Relaxed structures from a DFT study of these cases:
- a 2-atom Co cluster on bare RuO2(110)
- a single Co adatom on bare RuO2(110)
- a 3-atom Co cluster on bare RuO2(110)
- a 4-atom Co cluster on bare RuO2(110)
- a 5-atom Co cluster on bare RuO2(110)
- a 6-atom Co cluster on bare RuO2(110)

They can include metastable forms and reference structures, such as a clean host or a free molecule. Learned potentials proposed many of the starting structures, and made any amorphous part.

A slab (Co2O72Ru36, net moment 0.2 μB), relaxed in PBEsol with the first 36 atoms held:
110
Lattice="11.253 0 0 -4.1649 10.4539 0 0 0 27.3" pbc="T T F"
O 0 0 2
O 8.684 1.742 2
O 6.114 3.484 2
O 3.544 5.227 2
O 0.975 6.969 2
O -1.595 8.711 2
O 2.367 0.725 3.229
Ru 4.342 0.871 3.229
Ru 9.968 0.871 3.229
O 6.316 1.017 3.229
O -0.202 2.467 3.229
Ru 1.772 2.613 3.229
Ru 7.399 2.613 3.229
O 3.747 2.759 3.229
O 8.481 4.21 3.229
Ru -0.797 4.356 3.229
Ru 4.829 4.356 3.229
O 1.177 4.502 3.229
O 5.912 5.952 3.229
Ru 2.259 6.098 3.229
Ru 7.886 6.098 3.229
O -1.393 6.244 3.229
O 3.342 7.694 3.229
Ru -0.31 7.84 3.229
Ru 5.316 7.84 3.229
O 7.291 7.986 3.229
O 0.772 9.437 3.229
Ru -2.88 9.582 3.229
Ru 2.747 9.582 3.229
O 4.721 9.728 3.229
O 0 0 4.457
O 8.684 1.742 4.457
O 6.114 3.484 4.457
O 3.544 5.227 4.457
O 0.975 6.969 4.457
O -1.595 8.711 4.457
O 4.342 0.871 5.109
O 1.773 2.611 5.109
O -0.8 4.354 5.109
O 7.886 6.098 5.109
O 5.319 7.841 5.109
O 2.747 9.585 5.109
Ru 5.626 0.001 6.317
Ru 3.058 1.74 6.316
Ru 0.488 3.484 6.314
Ru 9.169 5.227 6.316
Ru 6.603 6.969 6.317
Ru 4.032 8.711 6.314
Ru 0 0 6.398
O 1.969 0.135 6.379
O 6.715 1.607 6.38
Ru 8.684 1.742 6.398
O -0.601 1.879 6.373
O 4.146 3.347 6.373
Ru 6.112 3.486 6.402
O 8.081 3.622 6.38
O 1.576 5.09 6.372
Ru 3.546 5.226 6.389
O 5.513 5.364 6.373
O -0.994 6.832 6.374
Ru 0.973 6.97 6.389
O 2.943 7.106 6.374
O 7.691 8.574 6.38
Ru -1.593 8.71 6.402
O 0.374 8.849 6.373
O 5.12 10.317 6.375
O 4.342 0.871 7.535
O 1.773 2.613 7.53
O -0.798 4.355 7.53
O 7.886 6.098 7.535
O 5.316 7.84 7.53
O 2.747 9.582 7.53
O 0.001 0.001 8.321
O 8.684 1.742 8.321
O 6.116 3.482 8.344
O 3.567 5.212 8.316
O 0.953 6.984 8.316
O -1.596 8.714 8.344
Ru 4.342 0.871 9.401
Ru 1.773 2.614 9.393
Ru -0.797 4.356 9.393
Ru 7.886 6.098 9.401
Ru 5.317 7.84 9.394
Ru 2.746 9.582 9.394
O 1.162 4.479 9.515
Ru 2.26 6.098 9.525
O 3.358 7.718 9.516
O 2.383 0.753 9.553
Ru 9.969 0.871 9.621
O 6.301 0.989 9.553
O -0.184 2.494 9.551
Ru 7.413 2.604 9.622
O 3.733 2.739 9.559
O 8.502 4.234 9.554
Ru 4.849 4.342 9.608
O 5.925 5.972 9.558
O -1.406 6.224 9.558
Ru -0.33 7.853 9.608
O 7.27 7.962 9.553
O 0.786 9.457 9.559
Ru -2.894 9.592 9.622
O 4.703 9.702 9.551
O 11.247 0.005 10.725
O 8.69 1.738 10.725
O 6.128 3.474 10.695
O -1.609 8.721 10.695
O 3.51 5.249 10.826
O 1.008 6.946 10.826
Co 2.256 6.093 11.834
Co 2.235 6.062 13.888

A slab (Co2O72Ru36, net moment 0.2 μB), relaxed in PBEsol with the first 36 atoms held:
110
Lattice="11.253 0 0 -4.1649 10.4539 0 0 0 27.3" pbc="T T F"
O 0 0 2
O 8.684 1.742 2
O 6.114 3.484 2
O 3.544 5.227 2
O 0.975 6.969 2
O -1.595 8.711 2
O 2.367 0.725 3.229
Ru 4.342 0.871 3.229
Ru 9.968 0.871 3.229
O 6.316 1.017 3.229
O -0.202 2.467 3.229
Ru 1.772 2.613 3.229
Ru 7.399 2.613 3.229
O 3.747 2.759 3.229
O 8.481 4.21 3.229
Ru -0.797 4.356 3.229
Ru 4.829 4.356 3.229
O 1.177 4.502 3.229
O 5.912 5.952 3.229
Ru 2.259 6.098 3.229
Ru 7.886 6.098 3.229
O -1.393 6.244 3.229
O 3.342 7.694 3.229
Ru -0.31 7.84 3.229
Ru 5.316 7.84 3.229
O 7.291 7.986 3.229
O 0.772 9.437 3.229
Ru -2.88 9.582 3.229
Ru 2.747 9.582 3.229
O 4.721 9.728 3.229
O 0 0 4.457
O 8.684 1.742 4.457
O 6.114 3.484 4.457
O 3.544 5.227 4.457
O 0.975 6.969 4.457
O -1.595 8.711 4.457
O 4.342 0.872 5.109
O 1.773 2.614 5.108
O -0.796 4.355 5.109
O 7.885 6.099 5.109
O 5.316 7.841 5.109
O 2.748 9.583 5.109
Ru 5.627 0.001 6.314
Ru 3.057 1.744 6.315
Ru 0.488 3.483 6.315
Ru -2.082 5.227 6.313
Ru 6.6 6.969 6.315
Ru 4.034 8.712 6.315
Ru 0.003 -0.001 6.403
O 1.97 0.138 6.37
O 6.716 1.606 6.373
Ru 8.684 1.743 6.398
O -0.6 1.878 6.379
O 4.145 3.35 6.38
Ru 6.115 3.485 6.398
O 8.083 3.622 6.371
O 1.576 5.09 6.373
Ru 3.543 5.229 6.403
O 5.511 5.364 6.379
O -0.994 6.832 6.373
Ru 0.976 6.969 6.389
O 2.943 7.107 6.371
O 7.69 8.575 6.372
Ru -1.596 8.713 6.389
O 0.374 8.849 6.373
O 5.123 10.317 6.38
O 4.342 0.872 7.529
O 1.773 2.614 7.533
O -0.797 4.355 7.528
O 7.885 6.098 7.528
O 5.316 7.84 7.533
O 2.747 9.582 7.529
O 0.001 0.003 8.346
O 8.685 1.744 8.321
O 6.115 3.486 8.321
O 3.547 5.228 8.346
O 0.998 6.956 8.316
O -1.616 8.728 8.316
Ru 4.343 0.874 9.393
Ru 1.773 2.614 9.399
Ru -0.796 4.358 9.392
Ru 7.888 6.1 9.392
Ru 5.317 7.841 9.399
Ru 2.749 9.584 9.393
O 6.3 0.993 9.548
O -1.406 6.223 9.503
Ru -0.306 7.846 9.524
O 0.79 9.463 9.517
O 2.382 0.746 9.556
Ru 9.956 0.882 9.622
O -0.186 2.497 9.556
Ru 7.4 2.616 9.621
O 3.733 2.733 9.554
O 8.501 4.239 9.551
Ru 4.844 4.348 9.622
O 1.165 4.483 9.552
O 5.934 5.978 9.556
Ru 2.278 6.085 9.609
O 3.356 7.715 9.556
O 7.278 7.968 9.553
Ru -2.899 9.595 9.609
O 4.702 9.706 9.553
O 11.239 0.008 10.692
O 8.678 1.748 10.721
O 6.121 3.481 10.721
O 3.558 5.216 10.692
O 0.943 6.995 10.828
O -1.559 8.692 10.828
Co -0.338 7.799 11.823
Co -0.5 7.56 13.856

A slab (Co2O72Ru36, net moment 8.7 μB), relaxed in PBEsol with the first 36 atoms held:
110
Lattice="11.253 0 0 -4.1649 10.4539 0 0 0 27.3" pbc="T T F"
O 0 0 2
O 8.684 1.742 2
O 6.114 3.484 2
O 3.544 5.227 2
O 0.975 6.969 2
O -1.595 8.711 2
O 2.367 0.725 3.229
Ru 4.342 0.871 3.229
Ru 9.968 0.871 3.229
O 6.316 1.017 3.229
O -0.202 2.467 3.229
Ru 1.772 2.613 3.229
Ru 7.399 2.613 3.229
O 3.747 2.759 3.229
O 8.481 4.21 3.229
Ru -0.797 4.356 3.229
Ru 4.829 4.356 3.229
O 1.177 4.502 3.229
O 5.912 5.952 3.229
Ru 2.259 6.098 3.229
Ru 7.886 6.098 3.229
O -1.393 6.244 3.229
O 3.342 7.694 3.229
Ru -0.31 7.84 3.229
Ru 5.316 7.84 3.229
O 7.291 7.986 3.229
O 0.772 9.437 3.229
Ru -2.88 9.582 3.229
Ru 2.747 9.582 3.229
O 4.721 9.728 3.229
O 0 0 4.457
O 8.684 1.742 4.457
O 6.114 3.484 4.457
O 3.544 5.227 4.457
O 0.975 6.969 4.457
O -1.595 8.711 4.457
O 4.331 0.878 5.108
O 1.769 2.616 5.11
O -0.794 4.354 5.11
O 7.892 6.094 5.108
O 5.329 7.832 5.101
O 2.741 9.586 5.103
Ru 5.621 0.004 6.304
Ru 3.052 1.746 6.321
Ru 0.488 3.484 6.317
Ru -2.078 5.224 6.321
Ru 6.609 6.964 6.308
Ru 4.032 8.711 6.296
Ru 11.249 0.002 6.408
O 1.966 0.135 6.383
O 6.714 1.606 6.373
Ru 8.685 1.738 6.395
O -0.6 1.879 6.37
O 4.147 3.351 6.382
Ru 6.117 3.486 6.4
O 8.086 3.619 6.374
O 1.576 5.089 6.37
Ru 3.541 5.23 6.408
O 5.509 5.364 6.376
O -0.991 6.83 6.374
Ru 0.979 6.969 6.395
O 2.945 7.109 6.367
O 7.688 8.577 6.376
Ru -1.595 8.708 6.4
O 0.372 8.85 6.373
O 5.118 10.314 6.367
O 4.329 0.88 7.524
O -0.796 4.354 7.542
O 7.898 6.09 7.543
O 5.323 7.836 7.504
O 2.747 9.583 7.504
O 1.766 2.617 7.55
O 0.001 0.019 8.34
O 8.696 1.729 8.314
O 6.113 3.517 8.326
O 3.527 5.22 8.34
O 0.992 6.962 8.315
O -1.625 8.7 8.326
Ru 4.319 0.887 9.411
Ru 1.743 2.634 9.428
Ru -0.78 4.345 9.404
Ru 7.91 6.082 9.419
Ru 5.361 7.81 9.361
Ru 2.822 9.531 9.426
O 6.292 1.021 9.461
O 3.414 7.69 9.523
O 0.759 9.458 9.461
O 4.752 9.663 9.523
O 2.372 0.773 9.569
Ru 9.929 0.863 9.635
O -0.221 2.484 9.622
Ru 7.428 2.635 9.573
O 3.703 2.738 9.57
O 8.521 4.22 9.573
Ru 4.822 4.346 9.61
O 1.155 4.513 9.622
O 5.957 5.954 9.552
Ru 2.252 6.138 9.636
O -1.387 6.203 9.574
Ru -0.32 7.805 9.574
O 7.305 7.944 9.551
Ru -2.874 9.593 9.61
O 6.102 3.454 10.685
O 3.55 5.241 10.667
O -1.572 8.733 10.684
O 7.077 10.443 10.667
O 8.505 1.508 10.897
O 1.127 7.221 10.899
Co 6.863 0.62 11.248
Co 1.346 9.074 11.247

A slab (Co2O72Ru36, net moment 8.7 μB), relaxed in PBEsol with the first 36 atoms held:
110
Lattice="11.253 0 0 -4.1649 10.4539 0 0 0 27.3" pbc="T T F"
O 0 0 2
O 8.684 1.742 2
O 6.114 3.484 2
O 3.544 5.227 2
O 0.975 6.969 2
O -1.595 8.711 2
O 2.367 0.725 3.229
Ru 4.342 0.871 3.229
Ru 9.968 0.871 3.229
O 6.316 1.017 3.229
O -0.202 2.467 3.229
Ru 1.772 2.613 3.229
Ru 7.399 2.613 3.229
O 3.747 2.759 3.229
O 8.481 4.21 3.229
Ru -0.797 4.356 3.229
Ru 4.829 4.356 3.229
O 1.177 4.502 3.229
O 5.912 5.952 3.229
Ru 2.259 6.098 3.229
Ru 7.886 6.098 3.229
O -1.393 6.244 3.229
O 3.342 7.694 3.229
Ru -0.31 7.84 3.229
Ru 5.316 7.84 3.229
O 7.291 7.986 3.229
O 0.772 9.437 3.229
Ru -2.88 9.582 3.229
Ru 2.747 9.582 3.229
O 4.721 9.728 3.229
O 0 0 4.457
O 8.684 1.742 4.457
O 6.114 3.484 4.457
O 3.544 5.227 4.457
O 0.975 6.969 4.457
O -1.595 8.711 4.457
O 4.335 0.875 5.108
O 1.769 2.615 5.11
O -0.793 4.352 5.11
O 7.896 6.09 5.107
O 5.321 7.836 5.103
O 2.734 9.59 5.101
Ru 5.619 0.005 6.308
Ru 3.053 1.744 6.321
Ru 0.487 3.484 6.318
Ru -2.076 5.222 6.32
Ru 6.607 6.965 6.304
Ru 4.031 8.711 6.296
O 1.966 0.139 6.375
O 6.718 1.605 6.376
Ru 8.687 1.738 6.409
O -0.601 1.879 6.372
O 4.142 3.349 6.375
Ru 6.112 3.483 6.399
O 8.082 3.617 6.384
O 1.575 5.089 6.371
Ru 3.543 5.231 6.396
O 5.514 5.363 6.373
O -0.992 6.834 6.383
Ru 0.978 6.967 6.408
O 2.945 7.109 6.368
O 7.691 8.572 6.372
Ru -1.595 8.714 6.4
O 0.374 8.845 6.377
O 5.118 10.313 6.368
Ru 7.084 10.453 6.396
O 4.33 0.878 7.543
O 1.771 2.614 7.543
O -0.791 4.351 7.55
O 7.899 6.088 7.522
O 5.316 7.84 7.504
O 2.739 9.587 7.504
O 11.236 0.003 8.317
O 8.701 1.747 8.34
O 6.115 3.452 8.325
O 3.532 5.24 8.317
O 0.972 6.951 8.338
O -1.567 8.723 8.328
Ru 4.317 0.886 9.419
Ru 1.756 2.623 9.405
Ru -0.767 4.334 9.427
Ru 7.911 6.079 9.408
Ru 5.238 7.889 9.427
Ru 2.701 9.613 9.361
O 5.938 5.948 9.467
O 3.311 7.758 9.524
O 7.305 7.959 9.467
O 0.758 9.479 9.55
O 4.649 9.733 9.523
O 2.36 0.765 9.577
Ru 9.975 0.832 9.636
O 6.27 1.015 9.551
O -0.18 2.454 9.62
Ru 7.405 2.622 9.61
O 3.707 2.748 9.573
O 8.526 4.228 9.565
Ru 4.801 4.332 9.574
O 1.196 4.484 9.621
Ru 2.296 6.106 9.635
O -1.395 6.195 9.566
Ru -0.317 7.83 9.609
Ru -2.874 9.615 9.58
O 8.679 1.73 10.668
O 6.127 3.515 10.689
O 0.986 6.981 10.669
O -1.616 8.691 10.685
O 3.717 5.46 10.893
O 6.937 10.211 10.905
Co 6.683 8.36 11.244
Co 5.361 6.337 11.259

A slab (Co2O72Ru36, net moment 1.5 μB), relaxed in PBEsol with the first 36 atoms held:
110
Lattice="11.253 0 0 -4.1649 10.4539 0 0 0 27.3" pbc="T T F"
O 0 0 2
O 8.684 1.742 2
O 6.114 3.484 2
O 3.544 5.227 2
O 0.975 6.969 2
O -1.595 8.711 2
O 2.367 0.725 3.229
Ru 4.342 0.871 3.229
Ru 9.968 0.871 3.229
O 6.316 1.017 3.229
O -0.202 2.467 3.229
Ru 1.772 2.613 3.229
Ru 7.399 2.613 3.229
O 3.747 2.759 3.229
O 8.481 4.21 3.229
Ru -0.797 4.356 3.229
Ru 4.829 4.356 3.229
O 1.177 4.502 3.229
O 5.912 5.952 3.229
Ru 2.259 6.098 3.229
Ru 7.886 6.098 3.229
O -1.393 6.244 3.229
O 3.342 7.694 3.229
Ru -0.31 7.84 3.229
Ru 5.316 7.84 3.229
O 7.291 7.986 3.229
O 0.772 9.437 3.229
Ru -2.88 9.582 3.229
Ru 2.747 9.582 3.229
O 4.721 9.728 3.229
O 0 0 4.457
O 8.684 1.742 4.457
O 6.114 3.484 4.457
O 3.544 5.227 4.457
O 0.975 6.969 4.457
O -1.595 8.711 4.457
O 4.342 0.871 5.108
O 1.773 2.613 5.108
O -0.798 4.356 5.108
O 7.886 6.098 5.108
O 5.317 7.84 5.108
O 2.746 9.583 5.108
Ru 5.627 0.002 6.315
Ru 3.057 1.74 6.315
Ru 0.487 3.485 6.313
Ru 9.169 5.226 6.315
Ru 6.603 6.97 6.315
Ru 4.031 8.711 6.313
Ru 0 0 6.399
O 1.969 0.135 6.378
O 6.715 1.607 6.378
Ru 8.684 1.742 6.399
O -0.601 1.879 6.371
O 4.146 3.348 6.371
Ru 6.112 3.485 6.404
O 8.08 3.621 6.378
O 1.576 5.09 6.373
Ru 3.545 5.226 6.391
O 5.513 5.363 6.371
O -0.994 6.833 6.371
Ru 0.974 6.97 6.391
O 2.943 7.106 6.372
O 7.692 8.575 6.378
Ru -1.593 8.71 6.404
O 0.373 8.848 6.371
O 5.12 10.317 6.37
O 4.342 0.871 7.532
O 1.773 2.614 7.527
O -0.798 4.356 7.527
O 7.886 6.098 7.532
O 5.316 7.84 7.527
O 2.746 9.582 7.527
O 0 0.001 8.321
O 8.684 1.742 8.321
O 6.116 3.484 8.345
O 3.568 5.211 8.316
O 0.952 6.985 8.317
O -1.597 8.713 8.345
Ru 4.342 0.871 9.399
Ru 1.773 2.614 9.392
Ru -0.797 4.356 9.392
Ru 7.886 6.098 9.399
Ru 5.316 7.84 9.392
Ru 2.746 9.582 9.392
O 1.161 4.478 9.508
Ru 2.26 6.098 9.524
O 3.358 7.718 9.509
O 4.703 9.702 9.55
O 2.383 0.754 9.557
Ru 9.969 0.871 9.625
O 6.301 0.988 9.557
O -0.184 2.495 9.55
Ru 7.412 2.605 9.621
O 3.734 2.738 9.552
O 8.503 4.235 9.557
Ru 4.848 4.343 9.608
O 5.926 5.972 9.552
O -1.407 6.224 9.552
Ru -0.329 7.853 9.608
O 7.269 7.961 9.556
O 0.785 9.457 9.553
Ru -2.893 9.591 9.621
O 11.247 0.004 10.72
O 8.69 1.738 10.72
O 6.127 3.475 10.689
O -1.609 8.72 10.689
O 3.51 5.25 10.824
O 1.009 6.946 10.824
Co 2.256 6.093 11.826
Co 2.24 6.071 13.881

A slab (Co2O72Ru36, net moment 6 μB), relaxed in PBEsol with the first 36 atoms held:
110
Lattice="11.253 0 0 -4.1649 10.4539 0 0 0 27.3" pbc="T T F"
O 0 0 2
O 8.684 1.742 2
O 6.114 3.484 2
O 3.544 5.227 2
O 0.975 6.969 2
O -1.595 8.711 2
O 2.367 0.725 3.229
Ru 4.342 0.871 3.229
Ru 9.968 0.871 3.229
O 6.316 1.017 3.229
O -0.202 2.467 3.229
Ru 1.772 2.613 3.229
Ru 7.399 2.613 3.229
O 3.747 2.759 3.229
O 8.481 4.21 3.229
Ru -0.797 4.356 3.229
Ru 4.829 4.356 3.229
O 1.177 4.502 3.229
O 5.912 5.952 3.229
Ru 2.259 6.098 3.229
Ru 7.886 6.098 3.229
O -1.393 6.244 3.229
O 3.342 7.694 3.229
Ru -0.31 7.84 3.229
Ru 5.316 7.84 3.229
O 7.291 7.986 3.229
O 0.772 9.437 3.229
Ru -2.88 9.582 3.229
Ru 2.747 9.582 3.229
O 4.721 9.728 3.229
O 0 0 4.457
O 8.684 1.742 4.457
O 6.114 3.484 4.457
O 3.544 5.227 4.457
O 0.975 6.969 4.457
O -1.595 8.711 4.457
O 4.338 0.868 5.114
O 1.773 2.606 5.111
O -0.8 4.348 5.109
O 7.883 6.09 5.108
O 5.314 7.832 5.111
O 2.739 9.577 5.114
Ru 3.057 1.736 6.324
Ru 0.486 3.478 6.317
Ru 9.168 5.22 6.315
Ru 6.598 6.964 6.316
Ru 4.024 8.706 6.323
Ru 1.461 10.45 6.329
O 1.967 0.132 6.381
O 6.714 1.602 6.378
Ru 8.681 1.736 6.402
O -0.603 1.872 6.377
O 4.142 3.342 6.372
Ru 6.11 3.481 6.401
O 8.078 3.616 6.381
O 1.567 5.089 6.365
Ru 3.533 5.224 6.397
O 5.508 5.361 6.382
O -1 6.827 6.357
Ru 0.965 6.969 6.372
O 2.935 7.105 6.378
O 7.685 8.57 6.366
Ru -1.595 8.704 6.399
O 0.372 8.847 6.369
O 5.116 10.311 6.373
Ru 7.085 10.447 6.401
O 1.773 2.62 7.539
O -0.793 4.356 7.533
O 7.899 6.104 7.533
O 5.327 7.848 7.53
O 2.752 9.599 7.548
O 4.34 0.866 7.551
O 8.686 1.733 8.325
O 6.116 3.472 8.333
O 3.553 5.203 8.318
O 0.94 6.97 8.298
O -1.624 8.713 8.312
O -4.164 10.45 8.324
Ru 4.348 0.926 9.428
Ru 1.775 2.637 9.411
Ru -0.801 4.341 9.402
Ru 7.915 6.095 9.405
Ru 5.374 7.848 9.413
O -0.176 2.487 9.55
O 8.499 4.229 9.544
O 5.966 5.982 9.521
Ru 2.194 6.101 9.486
O 3.415 7.694 9.484
Ru 2.79 9.602 9.453
O 2.397 0.785 9.57
Ru 9.98 0.879 9.623
O 6.303 1.004 9.585
Ru 7.409 2.611 9.618
O 3.729 2.785 9.56
Ru 4.866 4.384 9.594
O 1.146 4.501 9.561
O -1.374 6.205 9.598
Ru -0.315 7.801 9.588
O 7.311 7.966 9.574
O 0.756 9.473 9.613
Ru -2.863 9.607 9.618
O 4.72 9.702 9.595
O 0.023 0.014 10.709
O 8.693 1.746 10.71
O 6.131 3.511 10.687
O -1.583 8.725 10.681
O 3.608 5.405 10.759
Co 1.374 8.586 11.14
Co 3.24 7.103 11.393
O 2.261 8.073 12.499

A slab (Co2O72Ru36, net moment 4.3 μB), relaxed in r2SCAN+rVV10 with the first 36 atoms held:
110
Lattice="11.253 0 0 -4.1649 10.4539 0 0 0 27.3" pbc="T T F"
O 0 0 2
O 8.684 1.742 2
O 6.114 3.484 2
O 3.544 5.227 2
O 0.975 6.969 2
O -1.595 8.711 2
O 2.367 0.725 3.229
Ru 4.342 0.871 3.229
Ru 9.968 0.871 3.229
O 6.316 1.017 3.229
O -0.202 2.467 3.229
Ru 1.772 2.613 3.229
Ru 7.399 2.613 3.229
O 3.747 2.759 3.229
O 8.481 4.21 3.229
Ru -0.797 4.356 3.229
Ru 4.829 4.356 3.229
O 1.177 4.502 3.229
O 5.912 5.952 3.229
Ru 2.259 6.098 3.229
Ru 7.886 6.098 3.229
O -1.393 6.244 3.229
O 3.342 7.694 3.229
Ru -0.31 7.84 3.229
Ru 5.316 7.84 3.229
O 7.291 7.986 3.229
O 0.772 9.437 3.229
Ru -2.88 9.582 3.229
Ru 2.747 9.582 3.229
O 4.721 9.728 3.229
O 0 0 4.457
O 8.684 1.742 4.457
O 6.114 3.484 4.457
O 3.544 5.227 4.457
O 0.975 6.969 4.457
O -1.595 8.711 4.457
O 4.338 0.873 5.105
O 1.77 2.615 5.104
O -0.796 4.354 5.102
O 7.893 6.093 5.1
O 5.321 7.837 5.095
O 2.742 9.585 5.098
Ru 3.055 1.743 6.336
Ru 0.487 3.484 6.326
Ru -2.08 5.225 6.334
Ru 6.608 6.965 6.317
Ru 4.022 8.717 6.315
Ru 1.467 10.45 6.33
Ru 11.249 0.002 6.41
O 1.972 0.146 6.386
O 6.709 1.597 6.385
Ru 8.686 1.741 6.422
O -0.594 1.89 6.373
O 4.138 3.341 6.385
Ru 6.112 3.486 6.413
O 8.089 3.63 6.389
O 1.569 5.08 6.373
Ru 3.541 5.23 6.41
O 5.515 5.374 6.376
O -0.999 6.823 6.389
Ru 0.977 6.967 6.422
O 2.948 7.117 6.372
O 7.681 8.568 6.375
Ru -1.598 8.713 6.414
O 0.379 8.857 6.385
O 5.111 10.308 6.371
O 5.323 7.836 7.535
O 4.338 0.874 7.567
O 1.765 2.618 7.582
O -0.796 4.354 7.575
O 7.891 6.095 7.572
O 2.749 9.581 7.555
O 6.104 3.512 8.347
O -1.624 8.71 8.346
O 11.241 0.025 8.35
O 8.71 1.732 8.353
O 3.516 5.228 8.35
O 0.994 6.948 8.353
Ru 4.305 0.895 9.42
Ru 1.739 2.635 9.441
Ru -0.785 4.347 9.426
Ru 7.896 6.091 9.432
Ru 5.349 7.818 9.376
Ru 2.793 9.55 9.499
O 2.354 0.77 9.612
O 6.297 1.037 9.584
Ru 7.401 2.655 9.585
O 3.7 2.754 9.613
O 8.511 4.218 9.61
O 5.934 5.96 9.615
O -1.389 6.213 9.61
O 3.408 7.686 9.569
Ru -0.348 7.822 9.585
O 7.292 7.962 9.615
O 0.746 9.447 9.583
O 4.753 9.67 9.57
Ru 9.967 0.837 9.672
O -0.219 2.479 9.695
Ru 4.808 4.36 9.684
O 1.16 4.512 9.695
Ru 2.29 6.111 9.671
Ru -2.892 9.599 9.683
O 6.083 3.497 10.767
O 3.557 5.249 10.816
O -1.618 8.736 10.767
O 7.072 10.434 10.816
O 8.557 1.543 10.875
O 1.113 7.16 10.875
Co 7.028 0.519 11.438
Co 1.504 8.96 11.438

A slab (Co2O72Ru36, net moment 0.9 μB), relaxed in RPBE with the first 36 atoms held:
110
Lattice="11.253 0 0 -4.1649 10.4539 0 0 0 27.3" pbc="T T F"
O 0 0 2
O 8.684 1.742 2
O 6.114 3.484 2
O 3.544 5.227 2
O 0.975 6.969 2
O -1.595 8.711 2
O 2.367 0.725 3.229
Ru 4.342 0.871 3.229
Ru 9.968 0.871 3.229
O 6.316 1.017 3.229
O -0.202 2.467 3.229
Ru 1.772 2.613 3.229
Ru 7.399 2.613 3.229
O 3.747 2.759 3.229
O 8.481 4.21 3.229
Ru -0.797 4.356 3.229
Ru 4.829 4.356 3.229
O 1.177 4.502 3.229
O 5.912 5.952 3.229
Ru 2.259 6.098 3.229
Ru 7.886 6.098 3.229
O -1.393 6.244 3.229
O 3.342 7.694 3.229
Ru -0.31 7.84 3.229
Ru 5.316 7.84 3.229
O 7.291 7.986 3.229
O 0.772 9.437 3.229
Ru -2.88 9.582 3.229
Ru 2.747 9.582 3.229
O 4.721 9.728 3.229
O 0 0 4.457
O 8.684 1.742 4.457
O 6.114 3.484 4.457
O 3.544 5.227 4.457
O 0.975 6.969 4.457
O -1.595 8.711 4.457
O 1.773 2.613 5.147
O -0.795 4.354 5.145
O 7.89 6.095 5.145
O 5.323 7.835 5.143
O 2.742 9.586 5.143
O 4.336 0.875 5.152
O 6.711 1.6 6.44
Ru 3.053 1.744 6.401
O -0.597 1.883 6.438
Ru 0.491 3.482 6.388
O 8.086 3.624 6.441
O 1.574 5.084 6.438
Ru -2.081 5.226 6.393
O 5.513 5.365 6.45
O -0.995 6.827 6.441
Ru 6.608 6.965 6.382
O 2.947 7.112 6.436
O 7.688 8.574 6.45
Ru 4.021 8.718 6.386
O 0.376 8.854 6.44
O 5.116 10.311 6.435
Ru 1.467 10.45 6.395
Ru 11.249 0.002 6.483
O 1.968 0.137 6.457
Ru 8.684 1.739 6.459
O 4.145 3.348 6.457
Ru 6.117 3.483 6.477
Ru 3.541 5.229 6.483
Ru 0.978 6.97 6.459
Ru -1.593 8.709 6.477
O 5.318 7.839 7.621
O 4.336 0.875 7.652
O 1.762 2.62 7.672
O -0.796 4.354 7.657
O 7.897 6.09 7.663
O 2.747 9.583 7.66
O 8.685 1.733 8.422
O 0.984 6.971 8.422
O -0.001 0.016 8.46
O 6.119 3.5 8.452
O 3.529 5.222 8.46
O -1.607 8.7 8.452
Ru -0.784 4.346 9.545
Ru 5.344 7.821 9.504
Ru 4.314 0.89 9.551
Ru 1.734 2.639 9.579
Ru 7.905 6.085 9.571
O 2.364 0.773 9.717
O 6.286 1.024 9.75
O 3.701 2.745 9.718
O 8.523 4.217 9.733
O 5.944 5.962 9.718
O -1.384 6.202 9.733
O 3.396 7.7 9.691
O 7.293 7.952 9.718
Ru 2.785 9.556 9.667
O 4.736 9.676 9.691
Ru 9.909 0.872 9.806
O -0.232 2.486 9.81
Ru 7.445 2.615 9.763
Ru 4.824 4.352 9.773
O 1.149 4.522 9.81
Ru 2.237 6.152 9.806
Ru -0.295 7.797 9.763
O 0.754 9.462 9.75
Ru -2.878 9.589 9.773
O 6.131 3.485 10.881
O 3.54 5.246 10.87
O -1.589 8.695 10.881
O 7.069 10.45 10.87
O 8.539 1.543 11.167
O 1.106 7.177 11.167
Co 7.014 0.505 11.694
Co 1.506 8.978 11.694
